Relaxed surfaces of CaPrNi2O6 (P21/m)

Miller indices refer to the conventional cell with roughly a = 5.3 Å, b = 7.5 Å, c = 5.3 Å, beta = 90.1°. A slab's termination, or an adsorbate's site, needn't be the most stable one. Unless it was free, the lattice is the bulk crystal's, which may come from another functional.

A (010) slab (8 Ca, 16 Ni, 48 O and 8 Pr atoms, net moment 16 μB), relaxed in r2SCAN:
80
Lattice="7.5029 0 0 -0.05 7.5083 0 0 0 30.6474" pbc="T T F"
O 2.002 3.626 7.296
O 3.851 1.21 7.565
O 3.068 4.276 7.689
Ni 1.943 1.798 7.823
Ni 5.585 1.555 7.874
O 7.404 1.755 7.973
O 5.369 2.14 9.619
O 5.788 5.581 9.629
O 2.163 1.676 9.677
Pr 7.389 3.685 9.658
O 1.636 5.795 9.681
Pr 3.618 7.268 9.675
Ca 7.427 7.391 9.918
Ca 3.649 3.602 9.965
O -0.009 1.718 11.22
O 5.349 0.018 11.316
O 1.573 3.763 11.305
O 3.719 5.404 11.294
Ni 1.825 5.642 11.548
Ni 5.606 5.653 11.52
Ni 1.863 1.882 11.567
Ni 5.616 1.891 11.553
O 5.917 3.785 11.612
O 2.183 0 11.672
O -0.031 5.932 11.835
O 3.741 2.155 11.878
Pr 3.849 0.121 13.443
O 1.545 2.01 13.434
Pr 0.049 3.891 13.433
O 2.11 5.386 13.43
O 5.313 5.758 13.422
Ca 0.13 0.106 13.517
O 5.908 1.662 13.452
Ca 3.86 3.871 13.516
O 3.742 2.088 15.025
O -0.034 5.847 15.014
O 5.851 3.751 15.131
O 2.067 7.505 15.12
Ni 1.861 1.877 15.321
Ni 5.62 1.878 15.327
Ni 1.833 5.63 15.321
Ni 5.592 5.631 15.326
O 5.386 0.004 15.527
O 1.602 3.757 15.516
O 7.487 1.661 15.633
O 3.711 5.421 15.623
Ca 3.593 3.637 17.132
Ca 7.322 7.402 17.131
O 2.14 1.75 17.225
O 5.343 2.122 17.217
Pr 7.404 3.618 17.215
O 5.908 5.499 17.213
O 1.545 5.846 17.195
Pr 3.604 7.387 17.204
O 7.484 1.577 18.812
O 3.712 5.353 18.77
O 5.32 0 18.975
O 1.536 3.724 19.036
Ni 1.846 1.855 19.128
Ni 5.628 1.866 19.1
Ni 1.837 5.617 19.094
Ni 5.59 5.626 19.08
O 5.88 3.745 19.343
O 2.104 7.49 19.332
O 3.734 2.104 19.353
O 7.462 5.79 19.428
Ca 0.026 0.117 20.729
Ca 3.804 3.907 20.682
Pr 3.835 0.24 20.973
O 5.817 1.713 20.966
O 1.665 1.927 21.019
Pr 0.064 3.824 20.989
O 2.084 5.368 21.029
O 5.29 5.832 20.97
O 0.049 5.753 22.675
Ni 5.51 5.71 22.824
Ni 1.868 5.953 22.773
O 4.385 3.232 22.958
O 3.602 6.298 23.082
O 5.451 3.882 23.352

A (010) slab (4 Ca, 8 Ni, 24 O and 4 Pr atoms, net moment 7.9 μB), relaxed in r2SCAN with the first 15 atoms held:
40
Lattice="5.2896 0 0 0.0039 5.3249 0 0 0 29.082" pbc="T T F"
O 1.496 3.817 11.673
Ni 2.645 0 11.872
Ni 0.002 2.662 11.872
O 3.797 1.508 12.071
O 1.168 1.183 12.193
Ca 5.121 0.043 13.758
Pr 2.499 2.643 13.758
O 5.245 3.04 13.758
O 2.763 5.024 13.758
O 1.168 1.183 15.324
O 3.797 1.508 15.445
Ni 2.645 0 15.644
Ni 0.002 2.662 15.644
O 1.496 3.817 15.843
O 4.126 4.142 15.965
O 1.383 1.357 7.728
O 4.009 1.377 7.777
Ni 2.709 0.049 8.098
Ni 0.067 2.649 8.1
O 1.395 3.989 8.372
O 4.066 4.043 8.408
O 2.562 0.338 10.021
O 0.054 2.267 10.019
Pr 2.762 2.715 9.957
Ca 0.146 5.259 10.002
O 4.113 4.129 11.55
Ca 0.169 5.307 17.425
O 2.521 0.293 17.544
O 0.071 2.301 17.543
Pr 2.796 2.687 17.505
O 4.15 4.145 19.155
O 1.532 3.819 19.339
Ni 2.669 0.016 19.437
Ni 0.03 2.659 19.439
O 3.827 1.515 19.597
O 1.242 1.236 19.747
Ca 5.174 5.228 20.944
Pr 2.596 2.714 21.159
O 5.263 2.885 21.37
O 2.777 5.142 21.371

A (10-1) slab (6 Ca, 12 Ni, 36 O and 6 Pr atoms, net moment 10 μB), relaxed in r2SCAN with the first 24 atoms held:
60
Lattice="7.5437 0 0 0 7.5084 0 0 0 26.8675" pbc="T T F"
O 1.886 1.782 11.537
O 5.658 5.433 11.531
O 3.971 0.033 11.585
O 7.345 0.033 11.585
Ni 0 1.915 11.831
Ni 3.772 1.915 11.831
Ni 0 5.669 11.831
Ni 3.772 5.669 11.831
O 5.658 2.047 12.124
O 0.199 3.796 12.076
O 3.573 3.796 12.076
O 1.886 5.904 12.13
Ca 5.658 0.138 13.557
Pr 5.658 3.922 13.616
O 0.321 1.713 13.712
O 3.451 1.713 13.712
O 4.092 5.896 13.7
O 7.223 5.896 13.7
Pr 1.886 3.686 13.797
Ca 1.886 7.47 13.856
O 5.658 1.704 15.283
O 3.971 3.812 15.336
O 7.345 3.812 15.336
O 1.886 5.561 15.288
O 1.886 5.413 7.784
O 5.658 2.045 7.891
Ni 0.01 1.825 8.142
Ni 3.762 1.825 8.142
Ni 0.085 5.736 8.109
Ni 3.686 5.736 8.109
O 1.886 2.162 8.201
O 5.658 5.577 8.259
O 0.12 0.03 8.398
O 3.652 0.03 8.398
Pr 5.658 0.076 9.834
O 4.017 2.206 9.95
O 7.298 2.206 9.95
Ca 5.658 3.852 9.895
O 0.288 5.376 9.95
O 3.484 5.376 9.95
Ca 1.886 3.648 10.108
Pr 1.886 7.394 10.067
Ni 0.003 1.934 15.546
Ni 3.768 1.934 15.546
Ni 3.78 5.713 15.567
Ni 7.535 5.713 15.567
O 0.192 0.085 15.836
O 3.58 0.085 15.836
O 5.658 5.897 15.845
O 1.886 2.113 15.928
Ca 1.886 3.943 17.222
Ca 5.658 4.048 17.154
Pr 5.658 0.248 17.277
Pr 1.886 7.392 17.448
O 4.056 2.27 17.494
O 7.26 2.27 17.494
O 0.169 5.548 17.488
O 3.603 5.548 17.488
O 0.049 1.225 18.454
O 3.723 1.225 18.454

A (101) slab (6 Ca, 12 Ni, 36 O and 6 Pr atoms, net moment 11 μB), relaxed in r2SCAN with the first 28 atoms held:
60
Lattice="7.5029 0 0 0 7.5437 0 0 0 26.8224" pbc="T T F"
O 5.314 1.886 11.515
O 3.744 4.092 11.534
O 3.744 7.223 11.534
O 1.569 5.658 11.618
Ni 1.863 0 11.749
Ni 5.615 0 11.749
Ni 1.863 3.772 11.749
Ni 5.615 3.772 11.749
O 2.158 1.886 11.879
O 7.486 0.321 11.963
O 7.486 3.451 11.963
O 5.915 5.658 11.982
Ca 0.149 5.658 13.536
Pr 3.841 5.658 13.507
O 5.381 0.199 13.623
O 5.381 3.573 13.623
O 2.121 3.971 13.629
O 2.121 7.345 13.629
Pr 3.662 1.886 13.745
Ca 7.354 1.886 13.715
O 1.588 1.886 15.269
O 0.017 4.092 15.288
O 0.017 7.223 15.288
O 5.345 5.658 15.372
Ni 1.888 0 15.503
Ni 5.64 0 15.503
Ni 1.888 3.772 15.503
Ni 5.64 3.772 15.503
O 3.682 0.378 7.493
O 1.475 5.785 7.826
O 5.661 5.756 7.917
O 0.002 3.6 8.01
Ni 5.548 3.787 7.989
Ni 5.302 0.018 8.099
Ni 1.83 4.005 8.057
Ni 2.25 7.282 8.128
O 3.655 3.757 8.171
O 5.635 1.839 8.303
O 1.605 0.246 9.709
Pr 7.486 5.593 9.81
Ca 3.66 2.083 9.929
O 1.69 3.537 9.874
O 5.775 3.982 9.926
Ca 3.991 5.568 9.868
O 5.881 7.353 9.857
Pr 7.323 1.941 10.002
O 5.896 1.887 15.596
O 2.168 5.66 15.731
O 3.762 0.281 15.783
O 3.757 3.494 15.759
Pr 0.194 5.7 17.15
Ca 3.931 5.723 17.171
Ca 3.588 1.925 17.332
Pr 7.39 1.926 17.276
O 1.662 3.57 17.405
O 5.882 7.379 17.405
O 1.679 0.265 17.506
O 5.837 4.032 17.494
O 5.463 2.925 18.374
O 2.082 6.706 18.379

A (12-1) slab (8 Ca, 16 Ni, 48 O and 8 Pr atoms, net moment 8 μB), relaxed in r2SCAN:
80
Lattice="7.5084 0 0 0.05 10.6395 0 0 0 25.7832" pbc="T T F"
O 1.806 8.243 7.938
O 5.649 10.406 7.92
O 1.996 2.887 7.981
O 5.589 5.025 7.97
O 0.02 1.368 8.549
O 3.8 6.885 8.732
Pr 3.763 9.329 8.843
Ca 7.509 9.391 8.829
Pr 0.089 3.973 8.889
O 7.535 6.411 8.926
Ni 5.714 1.176 9.008
Ni 1.839 1.465 9.033
Ca 3.835 3.904 8.987
Ni 5.608 6.473 8.99
Ni 1.913 6.803 8.987
O 3.762 1.236 9.14
O 5.74 2.855 9.921
O 2.086 5.109 9.897
O 5.826 8.182 9.929
O 1.749 10.416 9.918
O 5.396 5.57 10.544
O 1.82 7.744 10.544
O 5.879 0.245 10.564
O 1.7 2.387 10.58
O 3.802 9.375 11.227
O 7.517 4.285 11.398
Ni 1.888 4.025 11.521
Ni 5.64 3.959 11.525
Pr 7.397 6.707 11.527
Ni 1.917 9.344 11.537
Ni 5.675 9.295 11.546
Pr 3.863 1.283 11.629
O 3.76 3.697 11.598
Ca 3.677 6.759 11.554
Ca 0.09 1.241 11.763
O 7.549 9.251 11.84
O 1.979 0.236 12.704
O 5.845 2.425 12.672
O 2.055 5.572 12.671
O 5.437 7.752 12.673
O 1.663 2.924 13.111
O 5.53 5.113 13.079
O 2.122 8.236 13.111
O 5.504 10.417 13.112
O 7.518 6.737 13.943
Ca 7.418 4.107 14.02
O 3.749 1.652 14.185
Pr 3.645 4.066 14.154
Ni 5.641 6.644 14.246
Ni 1.884 6.693 14.238
Ca 3.881 9.229 14.229
Ni 5.621 1.324 14.262
Ni 1.869 1.39 14.258
Pr 0.161 9.281 14.256
O 7.5 1.063 14.385
O 3.756 6.613 14.556
O 5.808 2.962 15.203
O 1.629 5.104 15.22
O 5.738 8.245 15.239
O 2.162 10.418 15.239
O 5.423 0.239 15.886
O 1.768 2.494 15.862
O 5.809 5.573 15.866
O 1.732 7.806 15.854
O 3.746 4.113 16.643
Ca 3.674 1.444 16.796
Ni 5.669 3.883 16.751
Ni 1.795 4.173 16.775
Ni 5.645 9.185 16.797
Ni 1.951 9.515 16.793
Pr 7.419 1.375 16.895
Pr 3.796 6.66 16.94
O 7.532 9.577 16.857
Ca 0.049 6.597 16.954
O 3.758 9.103 17.051
O 7.489 3.98 17.234
O 1.92 0.324 17.813
O 5.512 2.462 17.802
O 5.752 7.745 17.845
O 1.909 5.582 17.863

A (121) slab (8 Ca, 16 Ni, 48 O and 8 Pr atoms, net moment 12 μB), relaxed in r2SCAN with the first 34 atoms held:
80
Lattice="7.5029 0 0 -0.05 10.6434 0 0 0 28.7161" pbc="T T F"
O 5.865 10.466 11.863
O 3.744 1.248 12.649
Pr 3.791 9.39 12.943
Ni 1.863 1.324 13.028
Ni 5.615 1.324 13.028
O 3.709 6.267 12.954
Ni 1.838 6.646 13.028
Ni 5.59 6.646 13.028
Ca 0.099 9.37 12.964
Ca 3.578 3.922 13.091
Pr 7.388 3.901 13.112
O -0.033 7.024 13.102
O 7.486 1.4 13.406
O 5.314 2.826 14.192
O 1.605 5.183 14.216
O 2.071 10.5 14.22
O 5.295 8.075 14.266
O 5.381 0.143 14.496
O 2.158 2.569 14.451
O 5.848 5.461 14.5
O 2.139 7.818 14.524
O -0.033 9.243 15.31
O -0.017 3.619 15.614
Pr 0.065 6.742 15.604
Ca 3.875 6.721 15.625
Ni 1.863 3.998 15.688
Ni 5.615 3.998 15.688
Ni 1.838 9.319 15.688
Ni 5.59 9.319 15.688
Pr 3.662 1.253 15.773
Ca 7.354 1.274 15.752
O 3.744 4.376 15.762
O 3.709 9.395 16.067
O 1.588 0.177 16.853
O 1.379 1.953 8.338
O 2.232 2.741 8.945
O 5.642 0.438 9.339
O 5.442 5.591 9.298
O 1.664 7.69 9.443
O 7.449 3.919 9.899
O 3.509 9.792 9.944
Pr 7.435 1.439 10.335
Ca 3.842 1.546 10.387
Ni 1.764 3.957 10.367
Ni 5.601 4.169 10.369
Pr 3.599 6.501 10.438
Ca 7.269 6.529 10.365
Ni 1.917 9.116 10.406
Ni 5.261 9.65 10.35
O 3.688 4.049 10.621
O 5.316 7.97 11.252
O 1.53 0.057 11.417
O 1.531 5.466 11.44
O 5.77 2.569 11.464
O 1.602 2.742 11.82
O 5.91 5.255 11.848
O 1.991 8.19 11.954
O 5.462 2.453 16.762
O 1.543 5.389 16.868
O 5.851 7.901 16.896
O 5.922 5.177 17.276
O 1.682 8.074 17.252
O 5.923 10.586 17.299
O 2.136 2.673 17.464
O 3.765 6.594 18.095
Ni 5.536 1.528 18.311
Pr 3.854 4.142 18.278
Ni 1.852 6.475 18.347
Ni 5.689 6.686 18.349
Ca 3.611 9.097 18.329
Ni 2.192 0.993 18.366
Ca 0.184 4.115 18.351
Pr 0.018 9.204 18.381
O 3.943 0.851 18.773
O 0.004 6.724 18.817
O 5.788 2.953 19.273
O 2.011 5.052 19.418
O 1.811 10.205 19.377
O 5.221 7.902 19.771
O 6.074 8.691 20.378

A (100) slab (4 Ca, 8 Ni, 24 O and 4 Pr atoms, net moment 6.5 μB), relaxed in r2SCAN with the first 16 atoms held:
40
Lattice="5.3249 0 0 0 7.5437 0 0 0 25.8124" pbc="T T F"
Ca 0.042 5.658 11.408
O 3.04 5.658 11.53
Ni 2.662 0 11.576
O 2.285 1.886 11.622
Ni 2.662 3.772 11.576
Ca 5.282 1.886 11.744
O 1.184 4.092 12.743
O 1.184 7.223 12.743
O 3.818 0.199 13.07
O 3.818 3.573 13.07
O 0.303 1.886 14.106
Pr 2.644 5.658 14.073
Ni 0.002 0 14.221
Ni 0.002 3.772 14.221
O 5.026 5.658 14.336
Pr 2.684 1.886 14.368
O 3.827 0.076 7.906
O 3.827 3.696 7.906
O 0.364 1.886 8.794
Pr 2.892 5.658 8.916
Ni 5.263 0.057 8.991
Ni 5.263 3.715 8.991
O 5.276 5.658 9.005
Pr 2.79 1.886 9.086
O 1.57 3.93 9.989
O 1.57 7.385 9.989
O 4.184 0.285 10.49
O 4.184 3.486 10.49
O 1.515 3.934 15.274
O 1.515 7.382 15.274
O 4.176 0.263 15.808
O 4.176 3.509 15.808
Ca 0.024 5.658 16.68
Ni 2.549 3.822 16.833
O 3.006 5.658 16.782
Ni 2.549 7.494 16.833
O 2.453 1.886 16.863
Ca 0.142 1.886 16.96
O 1.122 3.93 17.83
O 1.122 7.386 17.83
